Relaxed structures from a DFT study of Cu on In's site in In2O3 (Ia-3); on the In site with 6 O at a mean 2.18 Å

They can include metastable forms, forms that only their symmetry keeps from distorting, and reference structures, such as a clean host or a free molecule. Many lattices were held, and may come from another functional. Learned potentials proposed many of the starting structures, and made any amorphous part.

A supercell with the defect (1 Cu, 63 In and 96 O atoms, charge +1, net moment 1 μB), relaxed in HSE06:
160
Lattice="0 -10.157 -10.157 0 -10.157 10.157 -10.157 0 10.157" pbc="T T T"
In -2.198 -10.157 -7.614
In -0.005 -7.616 -7.271
O -0.968 -11.58 -6.422
O -1.424 -8.81 -6.044
In -2.536 -12.352 -5.075
In -5.081 -10.157 -5.07
In 0 -10.157 -5.078
O -1.413 -13.898 -4.116
O -3.671 -8.808 -4.108
O -4.106 -11.574 -3.733
O -1.343 -11.125 -3.651
O -0.964 -6.466 -3.732
In -2.197 -15.226 -2.534
In -2.883 -10.156 -2.533
In -2.194 -5.066 -2.534
In -0.017 -17.777 -2.186
In -5.083 -12.692 -2.198
In 0.001 -7.609 -2.197
O -3.739 -14.26 -1.424
O -6.442 -11.125 -1.434
O -1.344 -9.181 -1.399
O -0.97 -3.635 -1.356
O -0.969 -13.813 -1.345
O -4.106 -8.736 -1.34
O -1.427 -16.586 -0.967
O -3.661 -11.499 -0.966
O -1.419 -6.421 -0.965
In 0 -15.236 0
In -2.541 -13.041 0.001
In -7.619 -12.353 -0.011
In -5.079 -10.157 0
In -2.538 -7.961 0.011
In -5.076 -5.077 0.005
In 0 -5.078 0
In -2.539 -2.883 0.004
In -0.006 -0.002 0.004
O -3.669 -16.582 0.974
O -1.408 -11.505 0.977
O -6.496 -8.815 0.966
O -3.656 -6.425 0.976
O -1.418 -1.349 0.974
O -0.978 -18.894 1.344
O -4.111 -13.817 1.338
O -6.051 -11.578 1.34
O -4.098 -3.663 1.345
O -1.342 -14.263 1.423
O -8.813 -11.133 1.4
O -3.715 -9.189 1.434
O -0.962 -8.745 1.401
O -6.418 -6.054 1.424
O -1.34 -4.125 1.432
In -5.074 -7.622 2.198
In -0.001 -2.548 2.197
In -2.891 -15.241 2.533
In -7.274 -10.158 2.533
In -2.16 -10.166 2.548
In -2.878 -5.1 2.546
In -5.082 -12.703 2.875
In -5.065 -2.55 2.884
O -3.718 -11.118 3.644
O -4.125 -16.67 3.737
O -1.353 -16.199 3.663
O -6.428 -14.273 3.658
O -9.193 -13.848 3.732
O -0.912 -11.532 3.739
O -8.814 -9.189 3.652
O -6.051 -8.74 3.733
O -4.092 -6.518 3.749
O -1.345 -6.136 3.669
O -6.424 -4.107 3.652
O -3.741 -0.968 3.663
O -3.653 -13.886 4.099
O -6.485 -11.506 4.108
O -8.744 -6.416 4.116
O -3.647 -3.746 4.109
O -1.258 -8.928 4.267
In -2.515 -12.324 5.025
In -7.639 -2.869 5.041
In -2.542 -17.425 5.08
In -5.079 -15.236 5.079
In -0.007 -15.22 5.072
In -7.614 -13.046 5.077
In -5.076 -10.157 5.07
Cu 0 -10.157 5.079
In -7.621 -7.961 5.075
In -2.519 -7.287 5.116
In -5.079 -5.078 5.079
O -1.427 -13.834 6.048
O -8.733 -11.504 6.044
O -3.661 -8.803 6.029
O -6.51 -6.411 6.048
O -6.504 -16.585 6.059
O -1.249 -10.963 6.322
O -6.032 -13.801 6.42
O -4.027 -11.565 6.421
O -9.189 -8.733 6.422
O -0.964 -6.493 6.434
O -6.065 -3.639 6.408
O -6.439 -19.353 6.513
O -3.729 -16.199 6.499
O -8.804 -14.272 6.494
O -6.416 -9.189 6.494
O -3.733 -6.05 6.505
O -8.812 -4.021 6.488
In -0.031 -12.654 7.233
In -5.075 -17.768 7.282
In -10.152 -12.698 7.271
In -5.092 -7.607 7.273
In -7.266 -15.231 7.624
In -7.96 -10.157 7.614
In -2.871 -10.119 7.595
In -7.28 -5.057 7.611
In -5.055 -12.69 7.957
O -8.815 -16.209 8.734
O -3.731 -14.262 8.74
O -6.409 -11.126 8.729
O -1.352 -9.203 8.737
O -8.817 -6.032 8.725
O -6.046 -16.655 8.819
O -9.179 -11.577 8.813
O -4.11 -8.73 8.804
O -6.059 -6.494 8.811
O -9.195 -1.412 8.756
O -8.749 -18.966 9.181
O -6.488 -13.889 9.183
O -3.637 -11.487 9.172
O -8.739 -8.808 9.183
O -6.501 -3.732 9.181
In -7.606 -12.353 10.148
In -7.616 -17.43 10.156
In -10.15 -10.155 10.153
In -5.078 -10.157 10.157
In -2.551 -7.961 10.166
In -7.618 -7.274 10.153
In -5.081 -5.08 10.152
O -8.73 -13.886 11.123
O -6.52 -8.827 11.142
O -8.738 -3.736 11.122
O -9.188 -16.658 11.502
O -6.047 -11.584 11.51
O -9.187 -6.522 11.513
O -8.805 -11.111 11.577
O -3.748 -9.188 11.585
O -6.426 -6.052 11.574
In -10.139 -12.694 12.342
In -5.102 -7.624 12.357
In -7.96 -15.244 12.691
In -7.286 -10.195 12.719
In -7.963 -5.091 12.691
In -10.126 -7.66 13.081
O -9.193 -13.821 13.88
O -6.13 -8.749 13.893
O -8.907 -9.351 13.992
O -6.496 -11.51 14.284
O -8.73 -6.48 14.266
In -10.15 -5.094 15.242
In -7.642 -7.99 15.289
O -8.898 -11.386 16.048
O -9.245 -8.782 16.575
In -7.996 -10.148 17.766
